Relaxed structures from a DFT study of the reaction SiH2Cl2(g) → SiH2Cl* + Cl* (dissociative adsorption) at the two atoms of one dimer (bare Si and bare Si) on otherwise H-covered Si(001)-2×1, with one P atom in the nearest like top site that isn't bonded to the site

They can include metastable forms and reference structures, such as a clean host or a free molecule. Learned potentials proposed many of the starting structures, and made any amorphous part.

A slab (Cl2H47PSi112), relaxed in r2SCAN+rVV10 with the first 64 atoms held:
162
Lattice="15.3748 0 0 0 15.3748 0 0 0 27.5" pbc="T T F"
H 1.922 0.789 6
H 5.766 0.789 6
H 9.609 0.789 6
H 13.453 0.789 6
H 1.922 3.055 6
H 5.766 3.055 6
H 9.609 3.055 6
H 13.453 3.055 6
H 1.922 4.633 6
H 5.766 4.633 6
H 9.609 4.633 6
H 13.453 4.633 6
H 1.922 6.899 6
H 5.766 6.899 6
H 9.609 6.899 6
H 13.453 6.899 6
H 1.922 8.476 6
H 5.766 8.476 6
H 9.609 8.476 6
H 13.453 8.476 6
H 1.922 10.742 6
H 5.766 10.742 6
H 9.609 10.742 6
H 13.453 10.742 6
H 1.922 12.32 6
H 5.766 12.32 6
H 9.609 12.32 6
H 13.453 12.32 6
H 1.922 14.586 6
H 5.766 14.586 6
H 9.609 14.586 6
H 13.453 14.586 6
Si 1.922 1.922 6.968
Si 5.766 1.922 6.968
Si 9.609 1.922 6.968
Si 13.453 1.922 6.968
Si 1.922 5.766 6.968
Si 5.766 5.766 6.968
Si 9.609 5.766 6.968
Si 13.453 5.766 6.968
Si 1.922 9.609 6.968
Si 5.766 9.609 6.968
Si 9.609 9.609 6.968
Si 13.453 9.609 6.968
Si 1.922 13.453 6.968
Si 5.766 13.453 6.968
Si 9.609 13.453 6.968
Si 13.453 13.453 6.968
Si 0 1.922 8.327
Si 3.844 1.922 8.327
Si 7.687 1.922 8.327
Si 11.531 1.922 8.327
Si 0 5.766 8.327
Si 3.844 5.766 8.327
Si 7.687 5.766 8.327
Si 11.531 5.766 8.327
Si 0 9.609 8.327
Si 3.844 9.609 8.327
Si 7.687 9.609 8.327
Si 11.531 9.609 8.327
Si 0 13.453 8.327
Si 3.844 13.453 8.327
Si 7.687 13.453 8.327
Si 11.531 13.453 8.327
Si 3.882 0.003 9.691
Si 7.653 -0.001 9.682
Si 15.343 0.002 9.686
Si 3.869 3.844 9.681
Si 7.643 3.842 9.673
Si 11.569 3.844 9.674
Si 15.337 3.845 9.687
Si 3.883 7.684 9.692
Si 7.659 7.688 9.686
Si 11.572 7.689 9.683
Si 15.34 7.686 9.689
Si 3.875 11.53 9.686
Si 7.648 11.533 9.68
Si 11.562 11.532 9.684
Si 15.337 11.53 9.686
Si 11.57 15.373 9.681
Si 9.604 3.837 10.921
Si 9.6 11.543 10.948
Si 9.611 15.362 10.944
Si 1.924 0.002 10.961
Si 1.918 3.843 10.96
Si 1.924 7.686 10.962
Si 9.617 7.704 10.954
Si 1.919 11.531 10.958
Si 5.776 0.007 11.141
Si 13.453 0.005 11.13
Si 5.757 3.841 11.119
Si 13.446 3.848 11.13
Si 5.781 7.676 11.141
Si 13.452 7.683 11.139
Si 5.766 11.531 11.13
Si 13.447 11.529 11.131
Si 9.62 1.918 12.229
Si 9.645 5.762 12.235
Si 1.923 1.923 12.279
Si 1.919 5.763 12.278
Si 1.92 9.61 12.276
Si 9.636 9.626 12.272
Si 1.922 13.453 12.274
Si 9.609 13.455 12.275
Si 5.778 1.942 12.544
Si 13.445 1.931 12.532
Si 5.773 5.743 12.546
Si 13.429 5.758 12.549
Si 5.765 9.603 12.534
Si 13.439 9.608 12.538
Si 5.77 13.452 12.536
Si 13.451 13.456 12.527
Si 7.848 1.993 13.74
Si 0.106 1.924 13.771
Si 3.737 1.927 13.777
Si 11.397 1.928 13.753
Si 7.841 5.626 13.751
Si 0.099 5.761 13.768
Si 3.731 5.757 13.78
Si 11.385 5.812 13.795
Si 0.102 9.611 13.764
Si 3.732 9.611 13.774
Si 7.8 9.626 13.775
Si 11.415 9.562 13.795
Si 0.109 13.453 13.767
Si 3.734 13.454 13.769
Si 7.802 13.47 13.776
Si 11.422 13.455 13.768
Si 8.763 7.633 14.569
Si 10.687 3.852 14.929
Si 0.717 0 14.987
Si 3.126 0.001 14.99
Si 8.403 0.047 14.981
Si 10.809 0.008 14.98
Si 0.71 3.844 14.995
Si 3.117 3.841 15.004
Si 0.696 7.686 14.983
Si 3.1 7.687 14.977
Si 0.714 11.53 14.988
Si 3.122 11.535 14.991
Si 8.441 11.544 15.004
Si 10.847 11.521 14.985
P 8.341 3.817 15.063
Si 10.979 7.687 15.191
H 5.783 5.814 16.266
H 0.183 -0.001 16.382
H 11.351 0.025 16.371
H 7.862 0.055 16.372
H 0.17 3.843 16.387
H 3.654 3.846 16.397
H 11.124 3.825 16.355
H 0.175 7.687 16.381
H 3.604 7.692 16.383
H 0.179 11.532 16.381
H 3.658 11.537 16.385
H 7.892 11.524 16.391
H 11.368 11.542 16.384
H 3.66 15.373 16.384
H 6.117 8.198 16.748
Si 6.167 6.82 17.275
Cl 8.091 6.454 17.86
Cl 4.928 6.656 18.885

A slab (Cl2H47PSi112), relaxed in r2SCAN+rVV10 with the first 64 atoms held:
162
Lattice="15.3748 0 0 0 15.3748 0 0 0 27.5" pbc="T T F"
H 1.922 0.789 6
H 5.766 0.789 6
H 9.609 0.789 6
H 13.453 0.789 6
H 1.922 3.055 6
H 5.766 3.055 6
H 9.609 3.055 6
H 13.453 3.055 6
H 1.922 4.633 6
H 5.766 4.633 6
H 9.609 4.633 6
H 13.453 4.633 6
H 1.922 6.899 6
H 5.766 6.899 6
H 9.609 6.899 6
H 13.453 6.899 6
H 1.922 8.476 6
H 5.766 8.476 6
H 9.609 8.476 6
H 13.453 8.476 6
H 1.922 10.742 6
H 5.766 10.742 6
H 9.609 10.742 6
H 13.453 10.742 6
H 1.922 12.32 6
H 5.766 12.32 6
H 9.609 12.32 6
H 13.453 12.32 6
H 1.922 14.586 6
H 5.766 14.586 6
H 9.609 14.586 6
H 13.453 14.586 6
Si 1.922 1.922 6.968
Si 5.766 1.922 6.968
Si 9.609 1.922 6.968
Si 13.453 1.922 6.968
Si 1.922 5.766 6.968
Si 5.766 5.766 6.968
Si 9.609 5.766 6.968
Si 13.453 5.766 6.968
Si 1.922 9.609 6.968
Si 5.766 9.609 6.968
Si 9.609 9.609 6.968
Si 13.453 9.609 6.968
Si 1.922 13.453 6.968
Si 5.766 13.453 6.968
Si 9.609 13.453 6.968
Si 13.453 13.453 6.968
Si 0 1.922 8.327
Si 3.844 1.922 8.327
Si 7.687 1.922 8.327
Si 11.531 1.922 8.327
Si 0 5.766 8.327
Si 3.844 5.766 8.327
Si 7.687 5.766 8.327
Si 11.531 5.766 8.327
Si 0 9.609 8.327
Si 3.844 9.609 8.327
Si 7.687 9.609 8.327
Si 11.531 9.609 8.327
Si 0 13.453 8.327
Si 3.844 13.453 8.327
Si 7.687 13.453 8.327
Si 11.531 13.453 8.327
Si 3.88 0.003 9.689
Si 7.65 -0.001 9.682
Si 15.339 0.001 9.689
Si 3.877 3.845 9.683
Si 7.65 3.843 9.678
Si 11.575 3.842 9.671
Si 15.346 3.843 9.684
Si 3.882 7.684 9.69
Si 7.646 7.688 9.683
Si 11.56 7.689 9.683
Si 15.342 7.686 9.687
Si 3.881 11.53 9.688
Si 7.653 11.531 9.685
Si 11.564 11.532 9.683
Si 15.343 11.531 9.686
Si 11.566 15.373 9.683
Si 9.619 3.832 10.923
Si 9.602 7.697 10.95
Si 9.607 15.359 10.947
Si 1.922 0.002 10.96
Si 1.924 3.845 10.961
Si 1.923 7.686 10.961
Si 1.923 11.531 10.959
Si 9.61 11.537 10.955
Si 5.772 0.01 11.138
Si 13.446 0.003 11.135
Si 13.455 3.841 11.122
Si 5.764 3.852 11.126
Si 5.77 7.679 11.144
Si 13.446 7.684 11.126
Si 5.77 11.525 11.136
Si 13.451 11.534 11.127
Si 9.61 1.915 12.234
Si 9.58 5.755 12.227
Si 1.923 1.924 12.278
Si 1.924 5.765 12.28
Si 1.922 9.609 12.276
Si 9.57 9.614 12.273
Si 1.919 13.453 12.275
Si 9.601 13.452 12.279
Si 5.776 1.946 12.539
Si 13.442 1.932 12.538
Si 13.452 5.758 12.526
Si 5.779 9.601 12.545
Si 13.455 9.607 12.525
Si 5.764 13.456 12.528
Si 13.445 13.453 12.537
Si 5.79 5.752 12.556
Si 7.836 2.01 13.746
Si 11.391 5.727 13.73
Si 0.106 1.924 13.771
Si 3.736 1.928 13.774
Si 11.388 1.923 13.757
Si 0.107 5.763 13.773
Si 3.74 5.764 13.775
Si 7.849 5.753 13.78
Si 7.8 9.528 13.808
Si 0.108 9.609 13.771
Si 3.736 9.606 13.769
Si 11.415 9.646 13.756
Si 0.107 13.454 13.77
Si 3.733 13.454 13.768
Si 7.788 13.47 13.774
Si 11.409 13.454 13.778
Si 10.494 7.683 14.629
Si 10.627 3.836 14.925
Si 0.717 0.001 14.988
Si 3.127 0.002 14.988
Si 10.792 0.007 14.988
Si 8.385 0.052 14.978
Si 0.715 3.843 14.994
Si 3.122 3.846 14.997
P 8.3 3.857 15.046
Si 0.715 7.687 14.99
Si 3.125 7.687 14.992
Si 0.718 11.533 14.989
Si 3.127 11.53 14.987
Si 8.362 11.514 14.983
Si 10.769 11.538 14.999
Si 8.227 7.636 15.215
H 11.111 3.856 16.337
H 0.183 0.001 16.382
H 3.658 -0.001 16.383
H 11.333 0.025 16.379
H 7.85 0.053 16.372
H 0.172 3.843 16.386
H 3.654 3.844 16.392
H 0.175 7.687 16.383
H 3.652 7.69 16.388
H 0.181 11.53 16.383
H 3.659 11.533 16.382
H 7.85 11.537 16.386
H 11.322 11.512 16.386
Cl 11.706 7.616 17.055
H 9.539 5.711 17.396
Si 10.12 6.813 18.171
H 9.221 7.92 18.517
Cl 10.977 6.075 19.869

A slab (Cl2H47PSi112), relaxed in r2SCAN+rVV10 with the first 64 atoms held:
162
Lattice="15.3748 0 0 0 15.3748 0 0 0 27.5" pbc="T T F"
H 1.922 0.789 6
H 5.766 0.789 6
H 9.609 0.789 6
H 13.453 0.789 6
H 1.922 3.055 6
H 5.766 3.055 6
H 9.609 3.055 6
H 13.453 3.055 6
H 1.922 4.633 6
H 5.766 4.633 6
H 9.609 4.633 6
H 13.453 4.633 6
H 1.922 6.899 6
H 5.766 6.899 6
H 9.609 6.899 6
H 13.453 6.899 6
H 1.922 8.476 6
H 5.766 8.476 6
H 9.609 8.476 6
H 13.453 8.476 6
H 1.922 10.742 6
H 5.766 10.742 6
H 9.609 10.742 6
H 13.453 10.742 6
H 1.922 12.32 6
H 5.766 12.32 6
H 9.609 12.32 6
H 13.453 12.32 6
H 1.922 14.586 6
H 5.766 14.586 6
H 9.609 14.586 6
H 13.453 14.586 6
Si 1.922 1.922 6.968
Si 5.766 1.922 6.968
Si 9.609 1.922 6.968
Si 13.453 1.922 6.968
Si 1.922 5.766 6.968
Si 5.766 5.766 6.968
Si 9.609 5.766 6.968
Si 13.453 5.766 6.968
Si 1.922 9.609 6.968
Si 5.766 9.609 6.968
Si 9.609 9.609 6.968
Si 13.453 9.609 6.968
Si 1.922 13.453 6.968
Si 5.766 13.453 6.968
Si 9.609 13.453 6.968
Si 13.453 13.453 6.968
Si 0 1.922 8.327
Si 3.844 1.922 8.327
Si 7.687 1.922 8.327
Si 11.531 1.922 8.327
Si 0 5.766 8.327
Si 3.844 5.766 8.327
Si 7.687 5.766 8.327
Si 11.531 5.766 8.327
Si 0 9.609 8.327
Si 3.844 9.609 8.327
Si 7.687 9.609 8.327
Si 11.531 9.609 8.327
Si 0 13.453 8.327
Si 3.844 13.453 8.327
Si 7.687 13.453 8.327
Si 11.531 13.453 8.327
Si 3.882 0.003 9.691
Si 7.653 -0.001 9.682
Si 15.341 0.001 9.687
Si 3.868 3.843 9.68
Si 7.646 3.842 9.674
Si 11.572 3.843 9.675
Si 15.337 3.846 9.689
Si 3.88 7.684 9.69
Si 7.658 7.688 9.683
Si 11.573 7.689 9.683
Si 15.339 7.686 9.69
Si 3.873 11.531 9.685
Si 7.651 11.533 9.681
Si 11.565 11.532 9.684
Si 15.335 11.529 9.689
Si 11.569 15.373 9.682
Si 9.61 3.837 10.923
Si 9.616 7.703 10.947
Si 9.605 11.542 10.949
Si 9.611 15.363 10.947
Si 1.923 0.001 10.96
Si 1.918 3.845 10.962
Si 1.922 7.685 10.962
Si 1.919 11.529 10.96
Si 5.776 0.008 11.14
Si 13.451 0.004 11.132
Si 5.757 3.84 11.115
Si 13.446 3.853 11.136
Si 5.778 7.676 11.135
Si 13.451 7.683 11.142
Si 5.765 11.533 11.124
Si 13.446 11.523 11.139
Si 9.619 1.92 12.234
Si 9.646 5.762 12.227
Si 1.922 1.923 12.278
Si 1.921 5.765 12.282
Si 1.92 9.607 12.278
Si 9.642 9.623 12.266
Si 1.92 13.452 12.275
Si 9.61 13.454 12.276
Si 5.778 1.943 12.543
Si 13.443 1.932 12.534
Si 5.77 5.742 12.537
Si 5.76 9.604 12.522
Si 5.767 13.453 12.531
Si 13.45 13.454 12.53
Si 13.423 5.763 12.558
Si 13.432 9.601 12.552
Si 7.845 2 13.745
Si 7.841 5.632 13.725
Si 7.8 9.624 13.743
Si 0.106 1.924 13.77
Si 3.737 1.926 13.774
Si 11.395 1.931 13.758
Si 0.101 5.766 13.773
Si 3.737 5.76 13.78
Si 11.372 5.828 13.801
Si 11.401 9.539 13.81
Si 0.104 9.605 13.771
Si 3.735 9.607 13.773
Si 0.108 13.452 13.769
Si 3.734 13.453 13.768
Si 7.798 13.472 13.772
Si 11.42 13.452 13.772
Si 8.71 7.635 14.612
Si 10.681 3.86 14.926
Si 0.717 0 14.987
Si 3.127 0.001 14.988
Si 8.399 0.048 14.98
Si 10.806 0.007 14.981
Si 0.712 3.845 14.993
Si 3.12 3.841 14.999
Si 0.719 7.686 14.993
Si 3.128 7.685 14.993
Si 0.717 11.528 14.988
Si 3.126 11.531 14.988
Si 8.43 11.537 14.987
Si 10.838 11.512 14.981
P 8.334 3.834 15.061
Si 10.959 7.678 15.242
H 0.185 -0.001 16.382
H 7.86 0.049 16.373
H 11.343 0.022 16.375
H 0.176 3.84 16.387
H 3.655 3.839 16.393
H 11.115 3.837 16.354
H 0.19 7.687 16.389
H 3.664 7.689 16.387
H 0.186 11.532 16.383
H 3.664 11.532 16.382
H 7.871 11.514 16.374
H 11.345 11.537 16.387
H 3.661 15.372 16.382
Cl 7.235 7.713 17.046
H 9.452 9.505 17.495
Si 8.594 8.639 18.317
Cl 9.699 7.23 19.263
H 7.773 9.365 19.299
